Computed properties of WGaBr6 (F-43m)

WGaBr6 was modelled from WTlCl6 (R3m; itself a constructed crystal) by replacing Tl by Ga, then replacing Cl by Br.

r2SCAN: meta-GGA DFT (our DFT code), gave the structure
HSE06: hybrid DFT (our DFT code), relaxed for itself
PBEsol: plane-wave DFT (GPAW), relaxed for itself
r2SCAN+SOC: meta-GGA DFT (our DFT code), relaxed for itself

Computing times, on virtual CPUs of a shared AMD EPYC server
Method | k-points | One run
r2SCAN (our DFT code) | 7×7×7 | 54 s on 1 CPU
r2SCAN (VASP) | 7×7×7 | not given
PBEsol (GPAW) | 7×7×7 | not given
r2SCAN+SOC (our DFT code) | 7×7×7 | 76 s on 1 CPU
HSE06 (our DFT code) | 6×6×6 | 53 s on 8 CPUs
One run is the wall time to compute the 8-atom cell from scratch, at fixed geometry with those k-points, plus any analysis of its bands, orbitals and charges, which differs between methods.

A machine-learned potential finds that this structure, once disturbed, distorts and gains at least 63 meV per atom. The formation energy's elemental references include the Br2 molecule. HSE06 tends to make a metal's bands too wide and its moments too large, so a GGA is often nearer to measurement. The density of states is a broadened average over interpolated bands, and can be 20% or more from the value at the Fermi level itself.

{"space_group": "F-43m (No. 216)", "abc_angstrom": [10.214, 10.214, 10.214], "angles": [90, 90, 90], "sites": [["Br", "24f", 0, 0, 0.2431], ["W", "4a", 0, 0, 0], ["Ga", "4c", 0.25, 0.25, 0.25]]}

At 0 K, HSE06 finds it unstable, with imaginary vibration at the zone centre (down to 67i cm⁻¹).

Method | Formation energy (eV/atom) | Volume per atom (Å³) | Density of states at E_F (states/eV per atom)
r2SCAN | −0.627 | 33.30 | 0.96
HSE06 | −0.490 | 34.13 | 0.90
PBEsol | −0.584 | 31.10 | 0.81
r2SCAN+SOC | −0.630 | 33.50 | 0.87

It has no band gap in r2SCAN, and the states at the Fermi level are mainly W d and Br p. It has none in HSE06 either. The hybrid HSE06 in the program VASP has no result, as it failed a test of convergence.